Relaxed surfaces of Ta4Ga2C (Fd-3m)

Miller indices refer to the conventional cell with roughly a = 11.9 Å. A slab's termination, or an adsorbate's site, needn't be the most stable one. Unless it was free, the lattice is the bulk crystal's, which may come from another functional.

A (111) slab (8 C, 16 Ga and 32 Ta atoms), relaxed in r2SCAN with the first 21 atoms held:
56
Lattice="8.3903 0 0 -4.1951 7.2662 0 0 0 27.1398" pbc="T T F"
Ta 0 0 11.344
Ta 4.195 0 11.344
Ta -2.098 3.633 11.344
C 2.098 3.633 11.344
Ga 6.293 1.211 12.404
Ta 0.475 2.696 12.588
Ta 3.72 2.696 12.588
Ta 2.098 5.507 12.588
Ga 2.098 0.596 12.839
Ga -0.533 5.152 12.839
Ga 4.728 5.152 12.839
Ta 4.67 0.274 14.301
Ta 7.916 0.274 14.301
Ta 6.293 3.085 14.301
C 0 2.422 14.769
C 4.195 2.422 14.769
Ta -2.098 6.055 14.769
C 2.098 6.055 14.769
Ta 2.098 1.759 15.238
Ta 0.475 4.57 15.238
Ta 3.72 4.57 15.238
Ta 6.293 1.211 7.511
Ta 0.625 2.783 7.591
Ta 3.57 2.783 7.591
Ta 2.098 5.333 7.591
C 2.098 1.185 7.87
C -0.022 4.857 7.87
C 4.217 4.857 7.87
Ta -2.098 4.059 8.373
Ta -3.827 7.053 8.373
Ta -0.369 7.053 8.373
Ga -0.633 2.057 9.736
Ga 4.828 2.057 9.736
Ga 2.098 6.786 9.736
Ta 2.098 1.753 10.137
Ta 0.47 4.573 10.137
Ta 3.726 4.573 10.137
Ga -2.098 6.055 10.166
Ga -2.098 4.346 16.784
Ga -3.578 6.91 16.784
Ga -0.617 6.91 16.784
Ta -0.495 2.136 16.912
Ta 4.691 2.136 16.912
Ta 2.098 6.627 16.912
Ga 2.098 3.633 17.129
C 6.293 1.211 18.177
Ta 2.098 1.338 18.406
Ta 0.11 4.781 18.406
Ta 4.085 4.781 18.406
Ta 4.67 0.274 19.238
Ta 7.916 0.274 19.238
Ta 6.293 3.085 19.238
Ga -2.098 6.055 19.409
Ga 0.44 2.676 19.995
Ga 3.756 2.676 19.995
Ga 2.098 5.548 19.995

A (211) slab (20 C, 40 Ga and 80 Ta atoms), relaxed in r2SCAN with the first 52 atoms held:
140
Lattice="8.3903 0 0 0 20.552 0 0 0 27.0104" pbc="T T F"
Ta 0.475 2.957 11.357
Ta 3.72 2.957 11.357
Ta 0.475 8.095 11.357
Ta 3.72 8.095 11.357
Ga 0.533 15.196 11.391
Ga 3.662 15.196 11.391
Ga 6.293 1.495 11.679
Ta 6.293 9.807 11.746
Ta 6.293 14.945 11.746
Ga 2.098 1.06 12.294
C 2.098 6.851 12.294
Ta 6.293 6.851 12.294
Ga 2.098 12.641 12.294
Ta 2.098 17.127 12.294
C 6.293 17.127 12.294
Ta 6.293 3.894 12.842
Ta 6.293 19.308 12.842
Ga 6.293 12.206 12.91
Ta 0.475 5.607 13.231
Ta 3.72 5.607 13.231
Ta 0.475 10.745 13.231
Ta 3.72 10.745 13.231
Ga 0.533 19.057 13.197
Ga 3.662 19.057 13.197
C 0 3.425 13.505
C 4.195 3.425 13.505
Ta 0 13.701 13.505
Ta 4.195 13.701 13.505
Ta 4.67 1.244 13.779
Ta 7.916 1.244 13.779
Ga 4.728 8.346 13.813
Ga 7.857 8.346 13.813
Ta 4.67 16.658 13.779
Ta 7.916 16.658 13.779
Ga 2.098 15.196 14.101
Ta 2.098 2.957 14.168
Ta 2.098 8.095 14.168
Ta 2.098 0 14.716
C 6.293 0 14.716
Ga 6.293 5.791 14.716
C 2.098 10.276 14.716
Ta 6.293 10.276 14.716
Ga 6.293 14.761 14.716
Ga 2.098 5.356 15.332
Ta 2.098 12.457 15.264
Ta 2.098 17.595 15.264
Ga 4.728 12.206 15.62
Ga 7.857 12.206 15.62
Ta 4.67 3.894 15.653
Ta 7.916 3.894 15.653
Ta 4.67 19.308 15.653
Ta 7.916 19.308 15.653
Ta 6.293 20.041 7.166
Ga 2.098 5.545 7.355
C 2.098 19.952 7.973
Ga 6.293 5.358 8.223
Ga 0.606 12.234 8.19
Ga 3.589 12.234 8.19
Ta 6.293 17.378 8.249
Ga 4.647 1.333 8.407
Ga 7.939 1.333 8.407
Ta 6.293 12.196 8.376
Ta 0.258 19.209 8.428
Ta 3.937 19.209 8.428
Ga 2.098 9.021 8.505
Ta 0.438 3.911 8.607
Ta 3.757 3.911 8.607
Ta 0.317 6.975 8.66
Ta 3.879 6.975 8.66
C 0.009 17.015 8.671
C 4.186 17.015 8.671
Ta 4.768 14.941 9.004
Ta 7.818 14.941 9.004
Ta 4.733 9.936 9.121
Ta 7.852 9.936 9.121
Ta 2.098 1.092 9.368
Ta 2.098 16.532 9.411
Ta 6.293 3.114 9.695
Ga 6.293 7.803 9.704
Ta 2.098 13.727 9.718
Ga 6.293 19.507 9.815
C 2.098 3.366 9.863
C 6.293 13.647 9.921
Ta 2.098 5.589 10.497
Ta 2.098 10.742 10.499
Ga 2.098 19.038 10.461
Ga 4.847 5.321 10.702
Ga 7.739 5.321 10.702
Ta 4.605 12.497 10.843
Ta 7.981 12.497 10.843
Ta 4.661 17.612 10.875
Ta 7.924 17.612 10.875
Ta 4.229 0.064 11.015
Ta 8.356 0.064 11.015
C 4.198 10.277 11.133
C 8.387 10.277 11.133
C 0.027 17.117 15.884
C 4.168 17.117 15.884
Ta 0.484 9.743 16.114
Ta 3.711 9.743 16.114
Ta 0.241 6.845 16.167
Ta 3.954 6.845 16.167
Ga 0.666 1.548 16.316
Ga 3.529 1.548 16.316
Ta 0.417 14.911 16.263
Ta 3.778 14.911 16.263
Ga 6.293 8.257 16.365
Ta 6.293 16.768 16.372
Ta 6.293 1.243 16.545
C 6.293 3.46 17.121
C 2.098 13.642 17.109
Ga 2.098 19.609 17.218
Ta 2.098 3.871 17.374
Ta 6.293 13.749 17.407
Ta 6.293 5.697 17.54
Ta 6.293 10.747 17.594
Ta 0.598 12.283 18
Ta 3.597 12.283 18
Ta 0.466 17.487 17.969
Ta 3.729 17.487 17.969
Ga 6.293 18.898 17.998
C 4.237 10.23 18.313
C 8.349 10.23 18.313
Ta 4.656 2.923 18.411
Ta 7.93 2.923 18.411
Ta 2.098 9.807 18.437
Ta 4.307 0.02 18.461
Ta 8.278 0.02 18.461
Ta 4.74 8.169 18.514
Ta 7.845 8.169 18.514
Ga 2.098 7.157 18.732
Ta 2.098 15.036 18.746
Ga 0.233 5.472 18.809
Ga 3.962 5.472 18.809
Ga 2.098 1.636 18.917
Ta 6.293 16.344 19.008
C 2.098 17.011 19.087
Ga 4.535 14.465 19.208
Ga 8.051 14.465 19.208
Ga 6.293 1.237 19.69

A (100) slab (8 C, 16 Ga and 32 Ta atoms), relaxed in r2SCAN:
56
Lattice="8.3903 0 0 0 8.3903 0 0 0 26.7657" pbc="T T F"
Ta 4.756 2.268 7.768
Ta 7.83 6.122 7.768
Ga 0.777 0.033 8.498
Ga 3.418 8.357 8.498
Ta 6.293 0 8.633
Ga 0.182 3.73 8.588
Ga 4.013 4.661 8.588
C 6.308 2.125 9.063
Ta 2.373 2.424 9.094
Ta 1.822 5.966 9.094
C 6.277 6.266 9.063
Ta 6.293 4.195 9.853
Ta 7.905 1.607 10.422
Ta 4.68 6.784 10.422
Ta 4.669 1.535 10.547
Ta 7.917 6.855 10.547
Ta 2.098 0 11.195
Ga 2.1 2.525 11.59
Ta 0.17 4.213 11.603
Ta 4.026 4.177 11.603
Ga 2.095 5.866 11.59
C 0.005 0.044 11.964
C 4.19 8.346 11.964
Ga 6.304 2.734 12.428
Ga 6.281 5.656 12.428
Ta 6.293 0 12.733
Ta 0.463 1.641 13.358
Ta 3.739 1.635 13.407
Ta 3.732 6.749 13.358
Ta 0.456 6.756 13.407
Ta 2.098 4.195 14.033
Ga 4.831 4.184 14.338
Ga 7.754 4.207 14.338
C 2.142 2.092 14.802
C 2.053 6.298 14.802
Ga 7.963 0.003 15.176
Ta 6.31 1.928 15.163
Ta 6.275 6.462 15.163
Ga 4.622 8.388 15.176
Ta 2.098 0 15.571
Ta 0.562 2.571 16.218
Ta 3.633 5.819 16.218
Ta 3.704 2.582 16.344
Ta 0.491 5.808 16.344
Ta 6.293 4.195 16.913
Ta 8.064 0.276 17.671
C 4.222 4.18 17.703
C 8.363 4.211 17.703
Ta 4.521 8.115 17.671
Ta 2.098 4.195 18.133
Ga 5.827 1.916 18.178
Ga 6.758 6.475 18.178
Ga 2.131 1.32 18.268
Ga 2.064 7.07 18.268
Ta 8.22 2.658 18.997
Ta 4.366 5.732 18.997

A (110) slab (12 C, 24 Ga and 48 Ta atoms), relaxed in r2SCAN with the first 28 atoms held:
84
Lattice="8.3903 0 0 0 11.8657 0 0 0 25.9209" pbc="T T F"
Ga 2.098 5.556 11.645
Ga 6.293 6.31 11.645
Ta 4.67 1.483 11.703
Ta 7.916 1.483 11.703
Ta 0.475 10.382 11.703
Ta 3.72 10.382 11.703
Ta 2.098 2.966 12.178
C 6.293 2.966 12.178
C 2.098 8.899 12.178
Ta 6.293 8.899 12.178
Ga 2.098 0.377 12.711
Ta 4.67 4.45 12.653
Ta 7.916 4.45 12.653
Ta 0.475 7.416 12.653
Ta 3.72 7.416 12.653
Ga 6.293 11.489 12.711
Ta 0 0 14.276
Ta 4.195 0 14.276
Ta 6.293 2.154 14.276
Ga 0.533 2.59 14.276
Ga 3.662 2.59 14.276
Ta 2.098 5.121 14.276
C 0 5.933 14.276
C 4.195 5.933 14.276
Ta 6.293 6.745 14.276
Ga 4.728 9.276 14.276
Ga 7.857 9.276 14.276
Ta 2.098 9.711 14.276
Ga 2.098 0.432 7.277
Ga 6.293 11.434 7.277
Ga 2.098 5.469 7.562
Ga 6.293 6.397 7.562
Ta 4.662 4.289 7.766
Ta 7.924 4.289 7.766
Ta 0.467 7.576 7.766
Ta 3.728 7.576 7.766
Ta 2.098 2.852 7.923
C 6.293 2.919 7.94
C 2.098 8.947 7.94
Ta 6.293 9.014 7.923
Ta 4.779 1.458 8.541
Ta 7.806 1.458 8.541
Ta 0.584 10.407 8.541
Ta 3.611 10.407 8.541
Ta 0 5.933 9.963
Ta 4.195 5.933 9.963
C 0 0 10.103
C 4.195 0 10.103
Ta 2.098 0.796 10.054
Ga 0.572 3.328 10.061
Ga 3.623 3.328 10.061
Ga 4.767 8.538 10.061
Ga 7.818 8.538 10.061
Ta 6.293 11.069 10.054
Ta 6.293 3.755 10.151
Ta 2.098 8.111 10.151
Ga 2.098 0.332 15.777
Ga 6.293 11.533 15.777
Ta 4.661 4.489 15.88
Ta 7.925 4.489 15.88
Ta 0.465 7.377 15.88
Ta 3.73 7.377 15.88
C 6.293 3.006 16.322
C 2.098 8.859 16.322
Ta 2.098 2.897 16.447
Ta 6.293 8.968 16.447
Ta 4.687 1.536 16.905
Ta 7.898 1.536 16.905
Ta 0.492 10.33 16.905
Ta 3.703 10.33 16.905
Ga 2.098 5.485 16.979
Ga 6.293 6.381 16.979
Ta 6.293 3.888 18.242
Ta 2.098 7.978 18.242
C 0 0 18.288
C 4.195 0 18.288
Ta 2.098 0.65 18.332
Ta 6.293 11.215 18.332
Ta 0 5.933 18.499
Ta 4.195 5.933 18.499
Ga 0.56 3.368 18.652
Ga 3.635 3.368 18.652
Ga 4.755 8.498 18.652
Ga 7.83 8.498 18.652
